Relaxed point defects in HgIn4Se3 (Pmn21)

Each is one defect in a periodic cell, named by the atoms that it adds and removes. Nearby atoms may have rearranged, and its site needn't be the most stable one. Unless it was free, the lattice is the bulk crystal's, which may come from another functional.

One interstitial P atom (Hg6In24PSe18, charge -2, atomic moments summing to 0.6 μB), loosely relaxed in r2SCAN+rVV10:
49
Lattice="0 8.0859 -6.993 9.1193 0 -6.993 -9.1193 -8.0859 -6.993" pbc="T T T"
In 0.493 1.075 -17.447
Se -0.291 -2.064 -17.273
Se 2.976 3.432 -17.177
In -4.772 -1.116 -14.907
In -0.311 -1.555 -14.628
In 2.353 2.744 -14.61
Hg 0.194 1.1 -14.529
In -1.749 -5.27 -14.185
Se 1.825 -3.072 -13.901
Se -4.283 1.75 -13.876
Se -2.561 -2.657 -13.756
Se 4.811 2.03 -13.762
Se 6.776 5.223 -13.802
Hg 0.264 -7.035 -13.246
P 3.273 -0.495 -11.795
In 0.86 0.935 -11.748
In 1.884 -2.605 -11.307
In -4.354 1.527 -11.181
In 4.512 1.664 -11.145
In -6.882 -2.664 -11.035
In 6.459 5.012 -11.022
In -4.262 -6.562 -10.949
In -2.914 -2.56 -10.881
In 2.099 5.543 -10.894
Hg 4.461 6.906 -10.846
Se -2.006 2.636 -10.516
Se -2.065 -5.114 -10.386
Se -6.622 -5.269 -10.309
Se -0.284 -1.535 -10.325
Hg -5.097 -0.851 -10.08
Se 6.81 2.402 -10.108
Se 2.385 2.9 -10.139
Hg 4.522 -1.593 -9.482
In -1.827 2.786 -7.773
In -6.862 -5.729 -7.606
In -1.903 -5.188 -7.581
In -0.3 -1.439 -7.534
In 2.432 2.606 -7.368
In -5.124 -0.87 -7.29
In -0.167 6.674 -7.343
Hg 0.209 1.148 -7.021
Se -2.623 -2.636 -6.882
In 4.218 -1.133 -6.761
Se 2.128 5.208 -6.764
Se 4.871 1.845 -6.674
Se 1.754 -2.946 -6.631
In 0.098 1.055 -4.212
In -2.647 -2.849 -4.047
Se -0.306 -1.647 -3.111

One interstitial Ag atom (AgHg6In24Se18, charge +1), relaxed in r2SCAN+rVV10:
49
Lattice="0 8.0859 -6.993 9.1193 0 -6.993 -9.1193 -8.0859 -6.993" pbc="T T T"
In 0.465 1.242 -17.479
Se -0.14 -2.019 -17.352
Se 2.661 3.21 -17.255
In -0.297 -1.477 -14.734
In 2.353 2.752 -14.581
In -5.074 -0.9 -14.371
Hg 0.14 1.176 -14.333
In -2.108 -5.362 -14.248
Se -2.551 -2.722 -13.891
Se 1.997 -2.665 -13.854
Se -4.325 2.095 -13.786
Se 4.671 1.678 -13.739
Se 6.574 5.287 -13.669
Hg 0.081 -6.865 -13.6
Se 2.153 5.236 -13.521
Ag -6.93 -0.087 -12.35
In 0.211 1.189 -11.468
In 2.171 -2.338 -11.164
In -4.43 1.651 -11.153
In -2.612 -2.59 -11.063
In -6.846 -2.938 -11.03
In 4.611 1.452 -10.99
In 6.55 5.08 -10.856
In -4.212 -6.645 -10.675
Hg -4.884 -1.034 -10.671
In 2.255 5.5 -10.714
Hg 4.484 -1.174 -10.466
Se -2.005 -5.108 -10.283
Se -2.071 2.732 -10.343
Se -0.209 -1.497 -10.228
Se 2.385 2.834 -10.219
Hg 4.599 6.848 -10.194
Se -6.631 -5.416 -10.04
Se 6.933 2.545 -10.017
In -4.684 -1.064 -7.837
In 4.327 -1.194 -7.659
In -1.87 -5.031 -7.45
In 0.024 -1.398 -7.472
In 2.349 2.398 -7.514
In -2.062 2.77 -7.542
In -6.858 -5.302 -7.313
In -0.204 6.578 -7.135
Hg 0.022 1.213 -6.854
Se -2.369 -2.493 -6.728
Se 1.971 4.951 -6.705
Se 4.712 1.525 -6.452
In 0.106 1.126 -4.073
In -2.465 -2.713 -3.919
Se -0.143 -1.568 -2.92

One interstitial Ag atom (AgHg6In24Se18, charge -1), relaxed in r2SCAN+rVV10:
49
Lattice="0 8.0859 -6.993 9.1193 0 -6.993 -9.1193 -8.0859 -6.993" pbc="T T T"
Se -0.207 -1.928 -17.014
In 0.244 1.05 -17.043
Se 2.793 2.829 -16.982
In -4.68 -1.249 -14.638
In -1.852 -5.491 -14.468
In -0.139 -1.708 -14.259
In 3.81 -0.878 -14.341
In -2.165 2.643 -14.297
Hg 0.158 1.121 -14.166
In 2.357 2.801 -14.222
Se 1.862 -3.502 -13.823
Se 6.723 5.599 -13.815
Se -2.504 -2.889 -13.703
Se 4.882 2.011 -13.744
Se -4.431 1.396 -13.404
Hg -0.068 -6.921 -12.786
Ag 1.79 -0.309 -12.427
In 2.23 -3.026 -11.233
In -4.547 -6.73 -11.137
In 4.757 1.618 -11.087
In 6.561 5.231 -11.051
In 2.076 5.892 -11.097
In -2.685 -2.989 -10.917
In -6.868 -2.748 -10.768
Hg 4.05 -0.993 -10.811
In -4.098 1.426 -10.679
In 0.55 1.249 -10.463
Se -0.171 -2.179 -10.394
Se -1.938 3.02 -10.404
Hg 4.508 6.861 -10.412
Se -6.809 -5.403 -10.335
Se 7.127 2.641 -10.33
Se 2.725 3.256 -10.321
Hg -4.644 -1.221 -10.169
Se -2.384 -5.51 -10.1
In 4.319 -1.184 -7.947
In -0.372 -1.498 -7.81
In 2.427 2.734 -7.665
In -7.027 -6.205 -7.616
In -1.829 3.069 -7.554
Hg 0.185 1.161 -7.442
In 0.079 6.893 -7.396
Se -2.654 -2.763 -7.002
Se 4.722 1.57 -6.886
Se 1.92 -2.648 -6.799
Se 2.275 5.21 -6.568
In 0.146 1.139 -4.605
In -2.749 -2.576 -4.175
Se -0.369 -1.377 -3.216

One interstitial Ag atom (AgHg6In24Se18, atomic moments summing to 0.6 μB), relaxed in r2SCAN+rVV10:
49
Lattice="0 8.0859 -6.993 9.1193 0 -6.993 -9.1193 -8.0859 -6.993" pbc="T T T"
In 0.411 1.217 -17.374
Se -0.123 -2.005 -17.297
Se 2.655 3.191 -17.183
In -0.287 -1.498 -14.641
In 2.391 2.759 -14.467
Hg 0.153 1.185 -14.41
In -5.18 -0.903 -14.343
In -2.088 -5.368 -14.228
Se -2.615 -2.749 -13.904
Se 2.032 -2.731 -13.857
Se -4.319 2.084 -13.768
Se 4.744 1.66 -13.713
Se 6.602 5.299 -13.645
Hg 0.064 -6.822 -13.426
Ag -6.951 -0.053 -12.259
In 0.241 1.167 -11.489
In 2.2 -2.403 -11.185
In -6.843 -2.882 -11.092
In -2.658 -2.59 -11.089
In -4.429 1.683 -11.122
In 4.653 1.447 -10.963
In 6.574 5.102 -10.831
In -4.24 -6.648 -10.693
In 2.259 5.532 -10.697
Hg -4.868 -0.995 -10.642
Hg 4.445 -1.168 -10.417
Se -2.072 2.778 -10.352
Se -2.086 -5.096 -10.308
Se -0.208 -1.598 -10.298
Se 2.435 2.871 -10.245
Hg 4.607 6.858 -10.163
Se -6.628 -5.38 -10.123
Se 6.984 2.555 -10.003
In -4.724 -1.064 -7.822
In -0.001 -1.412 -7.556
In 4.368 -1.225 -7.636
In -2.033 2.803 -7.56
In -1.888 -5.055 -7.49
In 2.365 2.36 -7.548
In -6.872 -5.388 -7.381
In -0.185 6.653 -7.184
Hg 0.019 1.189 -6.922
Se -2.382 -2.506 -6.776
Se 1.93 4.917 -6.752
Se 2.169 -2.785 -6.506
Se 4.731 1.484 -6.473
In 0.128 1.146 -4.135
In -2.499 -2.685 -3.963
Se -0.16 -1.549 -2.986

One interstitial Ag atom (AgHg6In24Se18, charge -2, atomic moments summing to 0.5 μB), relaxed in r2SCAN+rVV10:
49
Lattice="0 8.0859 -6.993 9.1193 0 -6.993 -9.1193 -8.0859 -6.993" pbc="T T T"
In 0.137 1.098 -18.187
Se -0.229 -1.445 -17.004
Se 2.414 2.44 -17.012
In -4.73 -1.193 -14.97
In -1.828 -5.034 -14.578
In -2.207 2.628 -14.412
In 2.447 2.279 -14.289
In 0.004 -1.432 -14.147
Hg 0.022 -6.936 -13.968
Se 6.635 5.428 -13.971
Se -2.51 -2.579 -13.693
Se -4.479 1.446 -13.65
Se 5.027 1.835 -13.619
Se 1.964 -3.345 -13.536
Hg -0.097 1.35 -13.334
Ag 2.123 0.03 -12.479
In 2.09 5.502 -11.291
In -4.502 -6.492 -11.196
In -6.843 -2.077 -11.154
In 6.535 5.521 -11.118
In -2.827 -2.913 -10.866
In 4.974 1.554 -10.907
In 2.104 -3.028 -10.752
Hg 4.133 -1.116 -10.76
In -4.208 1.146 -10.829
Hg 4.238 7.047 -10.828
Se -6.468 -4.817 -10.409
Se 7.248 2.983 -10.402
In 0.578 0.962 -10.289
Se 2.794 3.111 -10.25
Se -0.354 -2.06 -10.174
Se -1.951 2.7 -10.209
Se -2.147 -5.553 -10.13
Hg -4.695 -1.297 -9.553
In -6.822 -5.726 -7.847
In -0.245 6.685 -7.756
In 3.935 -0.944 -7.663
In 2.465 2.822 -7.584
In -0.368 -1.627 -7.507
In -1.716 2.868 -7.395
Hg 0.413 1.016 -7.334
Se 1.794 -3.166 -6.885
Se 4.89 1.956 -6.885
Se 2.03 5.38 -6.874
In -5.011 -1.33 -6.846
Se -2.617 -2.936 -6.651
In 0.555 1.262 -4.365
In -2.771 -2.889 -3.8
Se -0.313 -1.712 -3.44

One interstitial Ag atom (AgHg6In24Se18, charge -3), relaxed in r2SCAN+rVV10:
49
Lattice="0 8.0859 -6.993 9.1193 0 -6.993 -9.1193 -8.0859 -6.993" pbc="T T T"
Se -0.191 -1.724 -17.281
In 0.178 1.251 -17.022
Se 3.367 3.564 -16.848
In -4.781 -1.108 -14.827
In -0.039 -1.599 -14.509
In 2.53 2.53 -14.487
In -1.703 -5.314 -14.43
In -2.029 2.694 -14.332
Hg 0.254 1.086 -14.04
Se 6.647 5.179 -13.877
Se -2.389 -2.698 -13.829
Se 2.005 -3.232 -13.747
Se 4.933 1.508 -13.701
Se -4.417 1.686 -13.62
Se 1.769 4.992 -13.518
Hg 0.128 -6.99 -12.979
Ag 1.387 -4.856 -11.62
In 2.09 -1.466 -11.41
In -6.919 -2.522 -11.313
In -4.655 -6.524 -11.186
In 6.53 5.269 -11.076
In -2.641 -2.783 -11.021
In 0.407 1.145 -10.865
In 4.867 1.334 -10.887
In -4.279 1.64 -10.875
In 1.972 5.644 -10.829
Hg 4.368 6.963 -10.8
Hg -4.747 -1.013 -10.612
Se -6.869 -5.118 -10.516
Se -1.885 2.882 -10.425
Se 2.553 3.005 -10.398
Se -0.028 -2.841 -10.265
Se 7.226 2.765 -10.304
Se -2.498 -5.355 -10.173
Hg 4.2 -1.093 -9.492
In -6.992 -5.917 -7.759
In -0.213 -1.812 -7.79
In 2.355 2.61 -7.753
In -4.894 -1.22 -7.745
In -1.771 2.648 -7.575
Hg 0.368 0.801 -7.475
In -0.336 6.786 -7.337
Se 1.879 5.172 -6.989
Se -2.554 -2.767 -6.806
Se 4.784 2.022 -6.846
In 4.032 -1.141 -6.719
In 0.147 1.202 -4.61
In -2.854 -2.613 -3.889
Se -0.392 -1.313 -3.105

One interstitial C atom (CHg6In24Se18, charge +2), loosely relaxed in r2SCAN+rVV10:
49
Lattice="0 8.0859 -6.993 9.1193 0 -6.993 -9.1193 -8.0859 -6.993" pbc="T T T"
In 0.113 1.018 -18.504
Se 2.304 2.348 -17.153
Se -0.083 -1.511 -17.072
In 4.561 4.923 -14.9
In -4.712 -1.163 -14.701
In -2.112 -5.2 -14.552
In -2.157 2.606 -14.548
In 2.072 2.292 -14.387
Hg 0.073 -6.753 -14.328
In 0.035 -1.614 -14.297
Se 4.741 2.393 -13.775
Se 2.037 5.031 -13.764
Hg -0.187 0.979 -13.722
Se -2.402 -2.688 -13.647
Se -4.445 1.578 -13.584
Se 6.739 5.723 -13.597
Se 2.307 -2.993 -13.543
In -4.476 -6.477 -11.31
In -6.91 -2.459 -11.098
In 4.604 2.036 -11.129
In 2.036 5.482 -11.057
In 0.051 1.241 -10.981
In 2.529 -3.212 -10.875
In -2.169 -2.889 -10.86
In -4.315 1.258 -10.795
In 6.42 5.735 -10.739
Hg -4.447 -1.443 -10.535
Hg 4.032 7.213 -10.517
Se -6.545 -5.005 -10.358
Hg 4.567 -0.514 -10.377
Se 6.927 3.077 -10.362
Se -2.097 -5.537 -10.33
Se 0.291 -1.864 -10.157
Se 2.269 2.966 -10.159
C 4.502 -2.644 -10.02
Se -2.115 2.569 -9.715
In -0.203 6.791 -7.867
In -6.692 -5.499 -7.652
In -4.735 -1.21 -7.627
In -0.143 -1.587 -7.463
In 2.335 2.787 -7.422
Se 4.694 1.699 -6.99
Hg 0.422 0.975 -6.769
Se 1.938 5.37 -6.811
Se -2.484 -2.93 -6.685
In -1.572 3.048 -6.72
In -2.721 -3.284 -3.969
In 0.205 1.264 -3.811
Se -0.517 -1.88 -3.484

One interstitial C atom (CHg6In24Se18, charge +4), loosely relaxed in r2SCAN+rVV10:
49
Lattice="0 8.0859 -6.993 9.1193 0 -6.993 -9.1193 -8.0859 -6.993" pbc="T T T"
Se 0.094 -1.544 -17.449
In -4.887 -1.131 -14.852
In -0.004 -1.247 -14.727
In -1.885 -4.829 -14.329
In 2.269 2.472 -14.305
In -2.471 2.823 -14.185
Se 2.501 -2.291 -14.047
Hg -0.226 1.33 -13.943
Se -4.996 1.839 -13.723
Se 6.804 4.938 -13.696
Hg 0.004 -7.511 -13.573
Se -2.506 -2.35 -13.65
Se 4.702 1.439 -13.497
Se 2.213 5.047 -13.52
C 0.036 -5.35 -13.401
In 0.056 -4.727 -11.32
In 2.533 -2.011 -11.201
In -6.911 -2.97 -11.13
In -5.014 1.636 -11.068
In -4.451 -6.711 -11.027
In -0.008 0.983 -11.021
In 6.893 5.31 -10.97
In -2.984 -2.814 -10.941
In 2.305 5.232 -10.824
In 4.882 1.554 -10.717
Hg 4.562 6.764 -10.691
Hg -5.069 -0.988 -10.5
Se -0.279 -2.155 -10.374
Se -2.515 2.42 -10.263
Se 2.49 2.665 -10.191
Se -6.844 -5.398 -10.094
Se 2.419 -4.721 -10.068
Se -0.085 6.2 -10.09
Se -2.367 -5.278 -10.042
Hg 4.919 -1.056 -10.038
Se 7.216 2.815 -10.01
In -4.058 -1.046 -7.834
In 0.104 -1.718 -7.623
In -7.177 -4.846 -7.45
In -2.059 2.382 -7.52
In 2.542 2.399 -7.487
In -0.075 6.152 -7.424
In 4.527 -1.294 -7.223
Hg 0.257 0.958 -7.193
Se 2.278 5.001 -6.781
Se 5.058 1.852 -6.679
Se -2.262 -2.673 -6.491
In 0.092 1.019 -4.317
In -2.5 -3.045 -3.748

One interstitial C atom (CHg6In24Se18), loosely relaxed in r2SCAN+rVV10:
49
Lattice="0 8.0859 -6.993 9.1193 0 -6.993 -9.1193 -8.0859 -6.993" pbc="T T T"
In 0.092 1.126 -18.343
Se -0.185 -1.489 -17.172
Se 2.399 2.526 -17.113
In -4.766 -1.127 -14.761
In -1.999 2.457 -14.628
In -1.944 -5.06 -14.362
In -0.132 -1.517 -14.413
In 2.383 2.576 -14.33
Hg -0.021 -6.977 -14.144
Se 1.926 -3.204 -13.985
Hg 0.208 1.073 -13.903
Se 6.597 5.274 -13.769
Se -4.48 1.654 -13.717
Se -2.496 -2.546 -13.579
Se 2.293 5.163 -13.626
Se 4.69 1.641 -13.364
C 4.533 -2.407 -11.762
In 2.549 -3.277 -11.401
In -4.479 -6.537 -11.21
In 0.249 1.205 -11.095
In -4.472 1.118 -11.004
In 6.5 5.577 -10.995
In -6.734 -2.367 -10.869
In 1.978 5.591 -10.927
In -2.308 -2.656 -10.721
In 4.636 1.977 -10.642
Hg 4.227 7.055 -10.576
Se -6.663 -5.101 -10.507
Hg 4.53 -0.674 -10.499
Se -2.144 -5.42 -10.375
Se 0.451 -1.887 -10.381
Se 7.012 3.051 -10.203
Se -2.276 2.562 -10.127
Se 2.271 3.063 -10.008
Hg -4.493 -1.25 -9.617
In -6.859 -5.745 -7.883
In 0.253 -1.604 -7.716
In 4.352 -0.909 -7.596
In -0.348 6.577 -7.596
In -2.09 2.655 -7.285
In 2.177 2.867 -7.201
Hg 0.137 1.033 -7.076
Se -1.954 -2.992 -6.993
In -4.588 -1.657 -6.899
Se 4.714 1.979 -6.859
Se 2.023 5.495 -6.655
In -2.62 -3.256 -4.379
In 0.107 1.235 -4.178
Se -0.573 -1.847 -3.309

One interstitial C atom (CHg6In24Se18, charge +3, atomic moments summing to 0.6 μB), loosely relaxed in r2SCAN+rVV10:
49
Lattice="0 8.0859 -6.993 9.1193 0 -6.993 -9.1193 -8.0859 -6.993" pbc="T T T"
C 2.563 2.041 -18.129
Se -0.065 -1.74 -17.341
In 0.824 1.022 -17.092
In -4.927 -1.292 -14.653
In -2.19 -5.299 -14.57
In -0.241 -1.562 -14.619
In 2.226 3.042 -14.578
In -1.932 2.619 -14.544
Hg 0.334 1.052 -14.198
Hg -0.115 -6.967 -14.041
Se 6.762 5.427 -13.894
Se 1.935 -3.004 -13.839
Se -2.496 -2.741 -13.803
Se -4.348 1.461 -13.845
Se 4.524 1.912 -13.795
In 2.124 -2.041 -11.377
In 0.185 1.324 -11.416
In -4.433 1.081 -11.198
In 6.657 5.298 -11.176
In 4.503 1.65 -11.089
In -2.321 -2.958 -11.018
In 2.115 5.487 -10.93
In -4.375 -6.739 -10.819
In -6.893 -3.156 -10.682
Hg 4.626 -1.048 -10.685
Hg -4.678 -1.566 -10.455
Se -2.194 2.581 -10.459
Se -1.832 -5.535 -10.36
Hg 4.486 6.728 -10.44
Se -0.229 -1.377 -10.303
Se 6.885 2.743 -10.344
Se 2.25 2.877 -10.183
Se 2.963 -4.432 -10.148
Se -6.816 -5.633 -9.762
In 4.487 -1.048 -7.839
In -4.828 -1.06 -7.598
In -2.138 2.801 -7.629
In -0.232 -1.403 -7.506
In 2.231 2.506 -7.391
In 0.082 6.497 -7.403
Se -2.411 -2.894 -6.93
Hg -0.108 1.207 -6.878
Se 2.111 -2.58 -6.671
Se 4.672 1.59 -6.642
Se 2.187 5.067 -6.461
In -6.834 -5.643 -6.435
In -2.561 -2.918 -4.18
In 0.195 1.155 -4.118
Se -0.249 -1.639 -3.163

One interstitial C atom (CHg6In24Se18, charge +1, atomic moments summing to 0.6 μB), loosely relaxed in r2SCAN+rVV10:
49
Lattice="0 8.0859 -6.993 9.1193 0 -6.993 -9.1193 -8.0859 -6.993" pbc="T T T"
In 0.123 1.113 -18.139
Se 2.681 2.897 -17.235
Se -0.216 -1.499 -17.025
In -4.631 -1.105 -15.026
In 2.428 2.398 -14.565
In -1.934 -4.998 -14.434
Hg -0.021 1.236 -14.123
Hg 0 -6.857 -13.984
Se 6.717 5.289 -13.916
Se -4.46 1.601 -13.819
Se -2.262 -2.392 -13.738
Se 4.821 1.525 -13.575
Se 2.455 -2.76 -13.528
In 0.186 -1.283 -13.099
In -4.752 -6.579 -11.235
In -3.12 -2.846 -11.157
In 2.138 5.366 -11.176
In -7.149 -2.54 -11.081
In -4.213 1.473 -11.091
In 6.716 5.485 -11.104
C 0.589 -1.342 -10.87
Hg 4.37 6.878 -10.922
In 2.482 -2.589 -10.757
In 4.916 1.458 -10.844
Se -2.483 -5.42 -10.453
Hg -5.055 -0.989 -10.449
Se 2.495 2.764 -10.358
Se -6.876 -5.144 -10.285
Se 7.16 2.876 -10.327
Se -1.809 2.448 -10.23
Se -0.632 -2.464 -9.89
Hg 4.656 -1.108 -9.898
In 0.672 0.689 -9.91
In -2.192 -5.345 -7.73
In -4.596 -1.209 -7.712
In 2.294 2.822 -7.609
In -0.194 6.677 -7.571
In -6.88 -5.359 -7.445
In -1.861 2.658 -7.356
In -0.448 -1.613 -7.329
Hg 0.357 0.995 -7.052
In 3.965 -1.054 -7.047
Se 4.693 2.069 -6.876
Se 1.749 -3.129 -6.813
Se 2.076 5.367 -6.846
Se -2.627 -2.894 -6.52
In 0.198 1.23 -4.29
In -2.502 -2.995 -3.662
Se -0.146 -1.542 -3.299

One interstitial Mg atom (Hg6In24MgSe18, charge +2), relaxed in r2SCAN+rVV10:
49
Lattice="0 8.0859 -6.993 9.1193 0 -6.993 -9.1193 -8.0859 -6.993" pbc="T T T"
In 0.966 0.863 -17.698
Se -0.22 -1.985 -17.407
Se 2.818 3.335 -17.324
In -0.391 -1.56 -14.787
In 2.397 2.973 -14.719
In -2.141 -5.386 -14.591
In -4.764 -1.116 -14.598
Hg 0.65 0.918 -14.403
In -1.614 2.735 -14.299
In 3.752 -0.761 -14.086
Se 6.594 5.433 -13.778
Se -2.515 -2.824 -13.736
Se 4.675 2.02 -13.743
Hg -0.056 -6.879 -13.614
Se 1.412 -3.285 -13.648
Se -4.146 1.649 -13.598
Mg -0.658 -3.762 -12.071
In 0.357 1.218 -11.479
In 2.303 -2.236 -11.295
In -4.023 -6.746 -11.032
In 4.616 1.735 -11.043
In 6.451 5.145 -11
In 2.117 5.613 -10.975
In -4.253 1.642 -10.913
In -6.89 -2.972 -10.776
Hg 4.65 -0.922 -10.754
Se -0.256 -1.731 -10.402
Hg 4.424 6.869 -10.416
Se -1.671 -5.439 -10.332
Se 7.077 2.599 -10.287
Se -1.916 2.794 -10.347
Hg -5.385 -0.76 -10.164
Se 2.406 3.02 -10.216
Se -6.427 -5.463 -10.064
In -3.143 -2.864 -9.903
In 4.32 -1.184 -7.914
In -0.252 -1.423 -7.674
In 2.308 2.645 -7.463
In -1.958 2.902 -7.494
In -6.694 -5.831 -7.333
In -0.076 6.592 -7.097
Se -2.508 -2.753 -6.962
Hg 0.073 1.165 -7.018
Se 4.709 1.543 -6.767
Se 1.991 -2.703 -6.728
Se 2.264 5.186 -6.49
In 0.361 1.013 -4.202
In -2.453 -2.727 -4.055
Se -0.181 -1.576 -2.924

One interstitial Mg atom (Hg6In24MgSe18), loosely relaxed in r2SCAN+rVV10:
49
Lattice="0 8.0859 -6.993 9.1193 0 -6.993 -9.1193 -8.0859 -6.993" pbc="T T T"
Se -0.136 -2.009 -17.087
In 1.146 0.55 -17.065
In -4.675 -1.208 -14.679
In -0.285 -1.752 -14.353
In 3.3 -0.484 -14.414
In -1.876 2.51 -14.425
In 2.314 2.941 -14.435
In -1.813 -5.528 -14.341
Hg 0.44 0.919 -14.074
Se -2.635 -2.854 -13.662
Se -4.37 1.543 -13.65
Se 4.704 1.935 -13.686
Se 6.687 5.409 -13.746
Se 1.356 -3.739 -13.551
Hg 0.041 -7.101 -12.723
In 2.436 -2.021 -11.74
Mg 0.281 -4.572 -11.253
In -4.249 -6.657 -11.203
In -6.863 -2.887 -11.013
In 0.42 1.21 -10.969
In -4.519 1.753 -10.972
In 6.564 5.186 -10.964
In 2.178 5.876 -10.974
In 4.701 1.711 -10.947
In -2.89 -2.531 -10.847
Hg 4.747 -0.962 -10.554
Se -6.63 -5.446 -10.487
Se -0.097 -2.086 -10.451
Se -2.13 2.848 -10.41
Hg 4.592 6.96 -10.449
Se -2.18 -5.134 -10.263
Hg -5.179 -0.847 -10.341
Se 2.567 3.237 -10.344
Se 7.155 2.657 -10.202
Se 2.781 -4.521 -10.105
In -7.042 -6.34 -7.81
In -0.274 -1.53 -7.809
In 4.342 -1.235 -7.788
In 2.352 2.672 -7.689
In -1.964 2.885 -7.58
Hg 0.133 1.115 -7.47
In -0.088 6.773 -7.352
Se -2.399 -2.935 -6.992
Se 4.718 1.577 -6.924
Se 1.989 -2.609 -6.69
Se 2.209 5.206 -6.734
In 0.123 1.154 -4.591
In -2.474 -2.746 -4.292
Se -0.27 -1.452 -3.147

One interstitial Mg atom (Hg6In24MgSe18, charge +1, atomic moments summing to 0.6 μB), relaxed in r2SCAN+rVV10:
49
Lattice="0 8.0859 -6.993 9.1193 0 -6.993 -9.1193 -8.0859 -6.993" pbc="T T T"
In 0.086 1.273 -18.31
Se -0.116 -1.555 -17.298
Se 2.264 2.842 -17.168
In 0.031 -1.4 -14.597
Mg -6.333 -0.191 -14.571
In 2.1 2.688 -14.393
In -2.215 2.743 -14.333
Hg 0.313 -7.032 -14.112
Se 2.322 -2.604 -13.84
In -3.796 -1.534 -13.821
Hg -0.099 1.165 -13.837
Se 4.529 1.624 -13.787
Se -4.792 1.97 -13.77
Se -1.705 -3.241 -13.598
Se 6.567 5.344 -13.587
Se 2.258 5.271 -13.442
In -6.811 -2.495 -11.064
In 0.079 1.18 -11.058
In -4.661 1.503 -11.067
In 4.499 1.482 -11.053
In 2.368 -2.641 -11.002
In -2.239 -2.868 -10.864
Hg -4.407 -1.209 -10.927
In -4.499 -6.733 -10.797
In 6.508 5.468 -10.774
In 2.354 5.495 -10.664
Hg 4.546 -1.128 -10.468
Se -6.757 -5.136 -10.402
Se 6.748 2.805 -10.26
Se -2.34 2.722 -10.247
Se -2.144 -5.437 -10.118
Se 2.337 2.841 -10.125
Se 0.017 -1.675 -10.031
Hg 4.484 6.926 -9.623
In -4.467 -1.131 -8.038
In -7.068 -5.048 -7.754
In 4.309 -1.177 -7.684
In 7.04 2.295 -7.564
In -2.222 2.764 -7.474
In -0.355 6.544 -7.499
In 2.23 2.664 -7.36
In 0.066 -1.455 -7.313
Hg -0.051 1.225 -6.947
Se -2.299 -2.696 -6.774
Se 2.001 5.359 -6.803
Se 4.62 1.579 -6.567
In -0.025 1.243 -4.134
In -2.525 -2.782 -4.017
Se -0.172 -1.69 -3.194

One interstitial Al atom (AlHg6In24Se18, charge +3), relaxed in r2SCAN+rVV10:
49
Lattice="0 8.0859 -6.993 9.1193 0 -6.993 -9.1193 -8.0859 -6.993" pbc="T T T"
In 1.077 0.773 -18.177
Se -0.149 -1.813 -17.22
Se 2.626 3.027 -16.915
In -4.729 -1.042 -14.575
In -0.216 -1.523 -14.546
In 2.401 2.938 -14.229
In 3.751 -0.753 -13.958
Hg -0.093 -6.977 -13.933
Se 4.87 1.976 -13.889
Se -2.451 -2.918 -13.754
Se 6.572 5.468 -13.842
Hg 0.722 0.871 -13.653
In -1.667 2.624 -13.516
Se 1.251 -3.515 -13.287
Se -4.294 1.508 -13.271
Al -0.868 -3.719 -12.047
In -4.016 -6.683 -11.267
In 4.843 1.71 -11.24
In 6.542 5.307 -11.054
In 2.098 5.891 -11.073
In -6.936 -2.914 -10.976
Se -1.48 -5.642 -10.773
In 2.058 -2.609 -10.826
Hg 4.098 -0.843 -10.788
In 0.87 1.086 -10.624
Se 7.221 2.698 -10.591
In -4.169 1.62 -10.51
Se -0.572 -1.935 -10.437
Se -1.811 2.888 -10.379
Se 2.808 3.302 -10.424
Hg 4.487 6.975 -10.412
Se -6.381 -5.364 -10.231
Hg -5.293 -0.864 -10.229
In -3.343 -3.306 -9.731
In 4.254 -1.164 -7.943
In 7.059 2.688 -7.877
In 2.477 2.75 -7.821
In -0.585 -1.508 -7.638
In -6.695 -5.954 -7.505
Hg 0.367 1.048 -7.499
In -1.715 2.943 -7.452
In -0.128 6.543 -7.378
Se 4.736 1.61 -6.996
Se -2.75 -2.838 -6.87
Se 1.84 -2.612 -6.761
Se 2.186 5.17 -6.691
In 0.498 1.089 -4.545
In -2.767 -2.629 -3.851
Se -0.291 -1.435 -3.149

One interstitial Al atom (AlHg6In24Se18, charge +1), relaxed in r2SCAN+rVV10:
49
Lattice="0 8.0859 -6.993 9.1193 0 -6.993 -9.1193 -8.0859 -6.993" pbc="T T T"
Se -0.221 -1.904 -17.252
In 1.003 0.975 -17.012
Se 2.873 3.302 -16.922
In -1.672 -5.782 -14.66
In -0.24 -1.705 -14.554
In -4.566 -1.149 -14.559
In 2.428 2.972 -14.251
In 3.473 -0.558 -14.018
Hg 0.66 0.856 -13.994
Se 6.651 5.508 -13.925
Se -2.504 -3.044 -13.767
Se 4.885 1.993 -13.818
In -1.738 2.431 -13.634
Se -4.345 1.45 -13.375
Se 1.064 -3.833 -13.339
Hg 0.19 -7.202 -12.709
Al -0.993 -3.707 -11.983
In -4.193 -6.643 -11.353
In 2.103 -2.569 -11.21
In -6.963 -2.76 -11.143
In 4.892 1.736 -11.143
In 6.511 5.236 -11.124
In 2.165 5.988 -10.992
Hg 4.144 -0.827 -10.913
In 0.856 1.102 -10.853
In -4.216 1.609 -10.672
Se -1.864 -5.379 -10.504
Se -6.459 -5.267 -10.496
Se -0.474 -1.899 -10.493
Se 7.273 2.679 -10.497
Se -1.851 2.903 -10.547
Se 2.806 3.317 -10.468
Hg 4.605 7.032 -10.355
Hg -5.423 -0.783 -10.054
In -3.426 -3.036 -9.705
In 4.282 -1.251 -8.065
In -6.915 -6.606 -7.959
In 2.538 2.705 -7.859
In -0.426 -1.528 -7.694
Hg 0.342 1.096 -7.657
In -1.745 2.97 -7.624
In -0.058 6.764 -7.477
Se 4.795 1.473 -7.077
Se -2.538 -2.984 -6.947
Se 2.279 5.207 -6.851
Se 1.956 -2.569 -6.722
In 0.375 1.168 -4.728
In -2.756 -2.621 -4.04
Se -0.331 -1.342 -3.241
